Relaxed structures from a DFT study of one Pt atom on free-standing graphene with a six-atom hole (one ring) whose 6 rim atoms each carry one H

They can include metastable forms and reference structures, such as a clean host or a free molecule. Learned potentials proposed many of the starting structures, and made any amorphous part.

A slab (C66H6Pt), relaxed in r2SCAN+rVV10:
73
Lattice="14.7285 0 0 -7.3642 12.7552 0 0 0 14" pbc="T T F"
H 12.845 1.198 5.955
H 5.486 11.557 5.968
C 10.989 0.693 6.918
C 12.311 1.361 6.905
C 4.95 11.395 6.917
C 3.625 12.062 6.923
C 9.799 1.416 7.076
C 2.436 11.34 7.084
C 8.576 0.706 7.155
H -0.001 1.8 7.185
C 9.821 2.827 7.193
C 12.294 2.821 7.192
C 2.46 9.928 7.206
C 4.934 9.937 7.208
H 7.364 10.957 7.235
C 1.213 12.05 7.159
C 6.141 0.708 7.315
C 7.36 1.417 7.257
C 7.371 2.833 7.291
C 0.018 2.883 7.264
C -1.214 3.545 7.271
C 6.152 3.543 7.348
C 8.608 3.535 7.279
C 11.079 3.519 7.252
C 11.068 4.948 7.338
C -1.216 4.966 7.347
C 8.605 4.956 7.344
C 3.706 7.809 7.348
C 1.246 9.22 7.289
C 3.715 9.237 7.267
C 6.151 9.211 7.287
C 0.009 9.922 7.298
C 7.385 9.871 7.29
C -0.004 11.338 7.261
C -1.222 12.047 7.317
C 3.691 0.721 7.415
C 2.508 1.446 7.431
C 4.919 1.421 7.368
C 2.48 2.83 7.391
C 4.921 2.836 7.37
C 1.227 3.55 7.354
C 3.699 3.548 7.386
C 1.241 4.971 7.379
C 3.699 4.967 7.385
C 6.151 4.958 7.368
C -2.442 5.666 7.361
C 0.014 5.673 7.373
C 2.472 5.68 7.387
C 4.923 5.668 7.381
C 7.383 5.661 7.369
C 9.84 5.658 7.359
C -2.441 7.087 7.38
C 0.018 7.094 7.372
C 2.475 7.096 7.367
C 4.923 7.09 7.368
C 7.378 7.083 7.375
C 9.835 7.075 7.384
C -3.664 7.789 7.385
C -1.212 7.797 7.371
C 1.243 7.799 7.352
C 6.15 7.789 7.354
C 8.607 7.783 7.381
C -3.663 9.207 7.39
C -1.211 9.211 7.353
C 8.592 9.206 7.367
C -4.882 9.925 7.403
C -2.441 9.919 7.375
C -4.854 11.308 7.444
C -2.444 11.334 7.372
C -3.672 12.034 7.419
H 1.571 0.913 7.477
H -5.79 11.842 7.496
Pt 13.365 0.01 8.045

A slab (C66H6Pt), relaxed in r2SCAN+rVV10:
73
Lattice="14.7285 0 0 -7.3642 12.7552 0 0 0 14" pbc="T T F"
H 5.784 11.849 5.738
C 4.893 9.924 5.832
C 4.855 11.308 5.797
C 3.672 12.031 5.84
C 6.14 0.709 5.938
C 8.582 0.705 5.878
C 11.036 0.718 5.886
C 7.361 1.415 5.899
C 9.809 1.419 5.885
C 7.363 2.838 5.901
C 9.813 2.834 5.926
C 6.144 3.547 5.923
C 8.585 3.546 5.911
C 6.143 4.96 5.915
C 8.589 4.958 5.93
C 4.912 5.673 5.929
C 7.366 5.665 5.911
C 4.908 7.081 5.9
C 7.365 7.085 5.905
C 3.678 7.788 5.909
C 6.139 7.788 5.88
C 8.592 7.79 5.929
C 1.22 9.203 5.931
C 3.673 9.207 5.874
C 6.147 9.203 5.854
C 8.582 9.204 5.924
C -0.004 9.914 5.948
C 2.449 9.916 5.885
C 7.363 9.865 5.878
H 7.363 10.941 5.87
C -0.004 11.338 5.927
C 2.444 11.331 5.868
C 1.218 12.045 5.888
C 4.917 1.424 5.987
C 12.216 1.442 5.999
H 0.03 1.811 6.041
C 4.917 2.837 5.975
C 11.031 3.543 6.008
C 3.699 3.551 6.031
C 3.689 4.966 5.991
C 11.04 4.964 6.033
C 2.462 5.67 6.022
C 9.822 5.669 5.974
C -2.458 7.087 6.029
C -0.002 7.085 6.027
C 2.457 7.082 5.964
C 9.822 7.084 5.968
C -3.682 7.791 5.991
C -1.227 7.794 6.016
C 1.223 7.793 5.973
C -3.678 9.211 5.987
C -1.224 9.209 5.983
C -4.898 9.926 5.972
C -2.454 9.92 5.991
C -4.861 11.314 6.005
C -2.45 11.334 5.998
H -5.79 11.857 5.99
C -3.679 12.034 6.039
C -1.224 12.046 5.958
C 3.688 0.725 6.081
H 13.146 0.906 6.091
C 12.24 2.821 6.087
C 1.236 4.957 6.123
C -2.459 5.675 6.081
C -0.007 5.668 6.11
C 2.518 1.448 6.219
C 2.483 2.84 6.159
C 1.253 3.561 6.228
C -1.231 4.981 6.177
C -1.244 3.546 6.332
H 1.599 0.916 6.4
C 0.02 2.842 6.368
Pt -0.655 3.032 8.262

A slab (C66H6Pt), relaxed in r2SCAN+rVV10:
73
Lattice="14.7285 0 0 -7.3642 12.7552 0 0 0 14" pbc="T T F"
H 1.998 1.035 5.972
H -0.105 2.248 5.972
C 2.378 1.399 6.94
C 0.02 2.76 6.94
C 2.461 2.88 6.97
C 1.262 3.572 6.97
C 3.682 3.548 7.133
C 1.23 4.963 7.133
C 3.649 0.681 7.242
H 13.159 0.885 7.227
C 4.892 2.821 7.25
C -1.237 3.502 7.241
C 3.678 4.961 7.214
C -0.005 5.648 7.25
C 2.456 5.667 7.214
H -5.815 11.84 7.228
C 4.861 1.387 7.306
C 12.212 1.411 7.317
C 12.256 2.809 7.324
C 6.112 3.518 7.339
C -1.232 4.904 7.306
C 4.902 5.659 7.318
C -0.011 7.053 7.339
C 2.447 7.076 7.318
C -4.886 11.282 7.317
C -3.697 12.02 7.324
C 6.105 0.681 7.396
C 8.565 0.686 7.443
C 11.032 0.697 7.413
C 7.335 1.39 7.418
C 9.792 1.396 7.438
C 7.343 2.81 7.403
C 9.799 2.81 7.43
C 8.566 3.517 7.428
C 11.025 3.521 7.404
C 6.122 4.94 7.352
C 8.573 4.934 7.427
C 11.033 4.933 7.419
C -2.464 5.629 7.396
C 7.347 5.641 7.409
C 9.801 5.644 7.438
C -2.465 7.049 7.418
C 4.898 7.069 7.376
C 7.35 7.06 7.432
C 9.806 7.054 7.443
C -3.691 7.761 7.443
C -1.24 7.766 7.404
C 1.216 7.773 7.352
C 3.671 7.777 7.376
C 6.125 7.77 7.43
C 8.577 7.762 7.446
C -3.689 9.179 7.438
C -1.239 9.178 7.428
C 1.209 9.185 7.409
C 3.664 9.191 7.43
C -4.914 9.904 7.413
C -2.468 9.893 7.43
C -0.015 9.893 7.427
C 2.437 9.896 7.432
C -2.465 11.31 7.404
C -0.015 11.311 7.438
C 2.432 11.31 7.446
C -1.246 12.023 7.419
C 1.204 12.02 7.443
C 6.133 9.184 7.48
C 8.565 9.178 7.454
C 7.353 9.845 7.501
C 4.885 9.905 7.48
C 4.847 11.291 7.501
C 3.664 12.008 7.454
H 7.359 10.922 7.553
H 5.777 11.836 7.553
Pt 0.654 1.135 8.028

A slab (C66H6Pt), relaxed in r2SCAN+rVV10:
73
Lattice="14.7285 0 0 -7.3642 12.7552 0 0 0 14" pbc="T T F"
H 0.002 1.841 5.724
H 1.581 0.928 5.794
C 2.513 1.466 5.815
C 0.008 2.916 5.781
C 2.477 2.85 5.809
C -1.21 3.579 5.835
C 1.225 3.575 5.802
C 3.698 3.565 5.844
C 1.236 4.99 5.849
C 3.695 0.74 5.864
C 6.15 0.726 5.934
C 4.924 1.439 5.884
C 4.92 2.854 5.869
C 7.374 2.857 5.911
C 9.826 2.859 5.925
C 12.269 2.858 5.893
C 6.151 3.563 5.886
C 8.595 3.566 5.901
C 11.049 3.57 5.885
C -1.217 4.992 5.856
C 3.695 4.984 5.874
C 6.149 4.975 5.894
C 8.598 4.979 5.887
C 11.054 4.989 5.869
C -2.449 5.697 5.875
C 0.011 5.695 5.866
C 2.468 5.696 5.885
C 4.917 5.685 5.908
C 7.374 5.68 5.905
C 9.829 5.692 5.883
C -2.447 7.109 5.905
C 0.013 7.116 5.911
C 2.469 7.106 5.945
C 9.83 7.103 5.913
C -3.671 7.812 5.928
C -1.215 7.821 5.924
C -2.445 9.94 5.95
C -4.856 11.327 5.94
C -2.443 11.355 5.939
H -5.791 11.86 5.914
C -3.672 12.053 5.91
C 8.594 0.731 6.024
C 7.375 1.434 5.953
C 9.82 1.45 6.011
C 12.233 1.475 6.02
C 4.917 7.097 5.974
C 7.375 7.099 5.954
C 1.236 7.819 5.954
C 3.694 7.808 6.007
C 6.147 7.796 6.013
C 8.599 7.804 5.959
C -3.667 9.23 5.957
C -1.214 9.231 5.953
C 1.236 9.234 6.011
C 8.589 9.219 6.044
C -4.888 9.944 5.989
C 0.01 9.94 5.992
C 0.007 11.36 6.005
C -1.215 12.068 5.955
C 11.05 0.765 6.102
H 13.162 0.94 6.121
C 3.698 9.225 6.115
C 6.155 9.205 6.143
C 2.461 9.947 6.102
H 5.82 11.845 6.069
C 1.229 12.067 6.07
C 4.915 9.908 6.225
C 7.379 9.871 6.19
C 2.442 11.35 6.174
C 3.678 12.079 6.343
H 7.383 10.933 6.367
C 4.919 11.334 6.382
Pt 4.4 11.812 8.276

A slab (C66H6Pt), relaxed in r2SCAN+rVV10:
73
Lattice="14.7285 0 0 -7.3642 12.7552 0 0 0 14" pbc="T T F"
H 2.088 1.218 5.596
H 7.33 10.934 6.625
C 2.416 1.377 6.657
C 3.679 0.69 6.933
H 13.11 0.912 6.865
C 2.398 2.82 6.949
C 7.315 9.87 6.895
C 6.107 0.707 7.015
C 8.546 0.708 7.01
C 10.995 0.721 6.989
C 4.885 1.417 6.986
C 7.326 1.419 7.025
C 9.768 1.422 7.016
C 12.176 1.447 6.956
C 4.866 2.828 6.994
C 7.317 2.836 7.031
C 9.768 2.838 7.024
C 12.208 2.829 7.002
C -1.267 3.545 7.005
C 1.178 3.541 6.996
C 3.616 3.523 7.014
C 6.086 3.541 7.026
C 8.538 3.548 7.032
C 10.989 3.549 7.016
C -1.278 4.966 6.958
C 1.177 4.965 6.973
C 3.624 4.952 7.031
C 6.087 4.959 7.042
C 8.539 4.96 7.034
C 10.991 4.966 7.001
C -2.508 5.676 6.965
C -0.05 5.669 6.961
C 2.405 5.667 6.989
C 4.853 5.664 7.041
C 7.31 5.665 7.039
C 9.769 5.67 7.018
C -2.512 7.092 6.956
C -0.054 7.091 6.956
C 2.405 7.086 6.975
C 4.856 7.08 7.026
C 7.314 7.087 7.031
C 9.77 7.089 7.007
C -3.74 7.803 6.967
C -1.276 7.797 6.956
C 1.176 7.796 6.96
C 3.628 7.79 6.987
C 6.087 7.79 7.029
C 8.542 7.791 7.021
C -3.747 9.233 6.987
C -1.277 9.215 6.976
C 1.175 9.209 6.96
C 3.626 9.208 6.965
C 6.098 9.211 6.974
C 8.543 9.214 6.996
C -4.964 9.935 7.049
C -2.497 9.927 7.01
C -0.047 9.92 6.967
C 2.404 9.918 6.96
C 4.846 9.928 6.971
C -2.479 11.338 7.022
C -0.038 11.337 6.973
C 2.404 11.334 6.964
C 4.813 11.31 7.01
C -1.256 12.049 6.99
C 1.182 12.048 6.978
C 3.632 12.035 6.981
Pt -6.418 12.753 6.997
C -0.052 2.886 7.086
H 5.747 11.846 7.094
C -3.685 12.065 7.075
H -0.04 1.82 7.348
C -4.948 11.376 7.345
H -5.283 11.533 8.404

A slab (C66H6Pt), relaxed in r2SCAN+rVV10:
73
Lattice="14.7285 0 0 -7.3642 12.7552 0 0 0 14" pbc="T T F"
Pt 2.906 0.94 5.726
C 2.393 1.427 7.618
H -0.068 1.83 7.606
C 3.634 0.683 7.658
C 4.87 1.412 7.82
C -0.065 2.892 7.786
C 2.398 2.854 7.765
C 1.158 3.558 7.84
C 6.085 0.695 7.922
H 1.494 0.918 7.937
C 4.852 2.815 7.889
C -1.276 3.544 7.93
C 3.615 3.537 7.874
H -5.849 11.824 7.899
C -3.737 11.998 7.904
C 8.529 0.694 8.026
H 13.104 0.902 8.04
C 7.307 1.402 7.981
C 9.756 1.407 8.036
C 12.169 1.435 8.022
C 7.303 2.822 7.994
C 9.758 2.822 8.028
C 12.201 2.818 7.98
C 6.077 3.528 7.978
C 8.527 3.531 8.031
C 10.98 3.532 8.019
C 6.078 4.943 8.034
C -1.285 4.958 8.021
C 1.166 4.966 7.971
C 3.62 4.954 7.98
C -0.061 5.664 8.029
C 2.397 5.665 8.013
C 4.845 5.657 8.043
C -4.919 11.288 7.993
C -2.507 11.312 7.989
C -0.062 11.328 8.035
C -1.28 12.031 7.969
C 1.164 12.036 8.048
C 10.986 0.709 8.057
C 8.528 4.941 8.064
C 10.984 4.95 8.055
C 7.3 5.646 8.079
C -2.516 5.66 8.071
C 9.761 5.653 8.083
C -2.516 7.07 8.107
C -0.06 7.082 8.082
C 2.397 7.078 8.079
C 4.845 7.066 8.103
C 7.303 7.067 8.126
C 9.763 7.065 8.12
C -3.74 7.773 8.126
C -1.284 7.783 8.104
C 1.165 7.787 8.093
C 3.619 7.779 8.113
C 6.077 7.772 8.14
C 8.531 7.77 8.141
C -3.736 9.192 8.115
C -1.282 9.196 8.092
C 1.163 9.199 8.101
C 3.615 9.198 8.139
C -4.956 9.904 8.113
C -2.512 9.903 8.074
C -0.061 9.905 8.078
C 2.394 9.908 8.114
C 2.39 11.324 8.094
C 3.619 12.022 8.107
C 6.088 9.187 8.187
C 8.524 9.184 8.166
C 7.306 9.846 8.216
C 4.837 9.912 8.172
C 4.801 11.296 8.156
H 5.733 11.834 8.172
H 7.311 10.921 8.274
